Relaxed surfaces of SrFeO3 (Pm-3m)

Miller indices refer to the conventional cell with roughly a = 3.8 Å. A slab's termination, or an adsorbate's site, needn't be the most stable one. Unless it was free, the lattice is the bulk crystal's, which may come from another functional.

A (110) slab (8 Fe, 24 O and 8 Sr atoms, net moment 32 μB), relaxed in r2SCAN:
40
Lattice="5.4152 0 0 0 7.6582 0 0 0 26.2304" pbc="T T F"
O 1.472 0 7.963
O 3.943 3.829 7.963
O 0 1.915 8.995
Sr 2.708 1.915 9.032
O 0 5.744 8.995
Sr 2.708 5.744 9.032
Fe 0.17 0 9.066
Fe 5.245 3.829 9.066
O 4.006 0 10.117
O 1.409 3.829 10.117
O 1.308 0 10.604
O 4.107 3.829 10.604
Fe 2.756 0 11.738
O 2.708 1.915 11.74
Fe 2.659 3.829 11.738
O 2.708 5.744 11.74
Sr 0 1.915 11.75
Sr 0 5.744 11.75
O 4.13 0 12.923
O 1.286 3.829 12.923
O 1.422 0 13.307
O 3.993 3.829 13.307
Fe 0.049 0 14.492
O 0 1.915 14.49
Sr 2.708 1.915 14.48
Fe 5.366 3.829 14.492
O 0 5.744 14.49
Sr 2.708 5.744 14.48
O 4.016 0 15.627
O 1.4 3.829 15.627
O 1.298 0 16.114
O 4.117 3.829 16.114
Fe 2.878 0 17.164
Sr 0 1.915 17.199
O 2.708 1.915 17.236
Fe 2.538 3.829 17.164
Sr 0 5.744 17.199
O 2.708 5.744 17.236
O 4.18 0 18.267
O 1.236 3.829 18.267

A (110) slab (4 Fe, 12 O and 4 Sr atoms, net moment 16.3 μB), relaxed in r2SCAN with the first 10 atoms held:
20
Lattice="3.8291 0 0 0 5.4152 0 0 0 24.8766" pbc="T T F"
Sr 1.915 0 10.408
Fe 0 2.708 10.408
O 1.915 2.708 10.408
O 0 1.354 11.761
O 0 4.061 11.761
Fe 0 0 13.115
O 1.915 0 13.115
Sr 1.915 2.708 13.115
O 0 1.354 14.469
O 0 4.061 14.469
O 1.915 0 6.989
Fe 0 0 7.537
Sr 1.915 2.708 7.86
O 0 1.393 8.739
O 0 4.023 8.739
O 1.915 2.708 15.692
Sr 1.915 0 15.995
Fe 0 2.708 16.039
O 0 1.398 17.05
O 0 4.017 17.05

A (100) slab (3 Fe, 9 O and 3 Sr atoms, net moment 12 μB), relaxed in r2SCAN with the first 5 atoms held:
15
Lattice="3.8291 0 0 0 3.8291 0 0 0 24.9728" pbc="T T F"
Fe 0 0 11.529
O 1.915 0 11.529
O 0 1.915 11.529
O 0 0 13.444
Sr 1.915 1.915 13.444
Fe 0 0 7.736
O 1.915 0 7.69
O 0 1.915 7.69
Sr 1.915 1.915 9.534
O 0 0 9.661
Fe 0 0 15.397
O 1.915 0 15.374
O 0 1.915 15.374
Sr 1.915 1.915 17.079
O 0 0 17.283

A (211) slab (7 Fe, 21 O and 7 Sr atoms, net moment 27.6 μB), relaxed in r2SCAN:
35
Lattice="5.4152 0 0 0 6.6322 0 0 0 26.3426" pbc="T T F"
O 2.608 5.425 7.348
Sr 2.632 1.025 8.49
O 5.337 0.953 8.623
Fe 2.632 4.339 8.612
O 1.3 3.263 9.079
O 3.968 3.266 9.073
Fe 5.339 2.113 9.937
O 2.637 5.54 9.96
Sr 5.342 5.485 10.114
O 1.31 1.094 10.82
O 3.95 1.097 10.821
O 5.34 3.287 11.473
Fe 2.632 0.022 11.619
Sr 2.632 3.275 11.653
O 1.285 5.527 12.368
O 3.981 5.529 12.37
O 2.63 1.105 13.171
Sr 5.34 1.105 13.171
Fe 5.34 4.421 13.171
O 1.285 3.316 13.975
O 3.981 3.314 13.973
Fe 2.632 2.189 14.724
Sr 2.632 5.568 14.689
O 5.34 5.556 14.869
O 1.31 1.117 15.523
O 3.95 1.114 15.521
Sr 5.342 3.358 16.229
Fe 5.339 0.098 16.405
O 2.637 3.303 16.382
O 1.3 5.58 17.264
O 3.968 5.577 17.269
O 5.337 1.257 17.719
Fe 2.632 4.504 17.731
Sr 2.632 1.186 17.852
O 2.608 3.418 18.994

A (210) slab (12 Fe, 36 O and 12 Sr atoms, net moment 47.8 μB), relaxed in r2SCAN:
60
Lattice="7.6582 0 0 0 8.5622 0 0 0 25.6746" pbc="T T F"
O 0.028 6.715 7.824
Sr 1.922 2.491 7.959
O 2.155 5.032 8.166
O 5.642 5.235 8.476
Fe 7.575 5.228 8.618
O 3.695 0.737 8.679
O 0.109 0.905 8.658
Fe 3.863 5.011 8.721
O 0.084 3.503 9.265
Sr 5.818 7.821 9.315
O 3.798 3.335 9.381
Sr 1.815 7.696 9.454
O 3.759 6.146 10.119
Fe 3.848 1.611 10.223
Fe 7.628 1.721 10.197
O 1.911 1.748 10.336
O 5.738 1.66 10.301
O 0.058 5.941 10.329
Sr 5.768 4.225 11.108
O 7.652 8.55 11.135
O 3.824 0.009 11.212
Sr 1.881 4.254 11.197
O 7.633 2.626 11.899
O 5.748 6.835 11.947
O 3.84 2.574 11.955
O 1.904 6.85 11.99
Fe 3.822 6.867 12.004
Fe 7.656 6.885 12.034
O 3.83 5.134 12.731
Sr 5.74 0.847 12.839
Sr 1.911 0.865 12.836
O 0.001 5.14 12.944
Fe 3.827 3.389 13.64
O 1.919 3.44 13.728
O 5.733 3.424 13.685
Fe 7.651 3.408 13.67
O 0.011 7.701 13.72
O 3.804 7.648 13.776
O 3.823 1.724 14.539
O 7.654 1.703 14.463
Sr 5.711 6.021 14.477
Sr 1.939 6.05 14.567
O 3.887 4.334 15.346
O 5.74 8.527 15.339
O 1.909 0.053 15.374
Fe 0.018 0.101 15.451
Fe 3.799 8.554 15.477
O 7.589 4.128 15.555
Sr 5.644 2.578 16.221
O 7.627 6.94 16.294
Sr 1.989 2.454 16.359
O 3.913 6.772 16.41
O 3.938 0.807 17.017
O 7.524 0.975 16.995
Fe 0.034 5.264 16.953
Fe 3.746 5.046 17.057
O 1.812 5.039 17.198
O 5.984 5.243 17.508
Sr 5.751 7.784 17.715
O 3.857 3.56 17.85
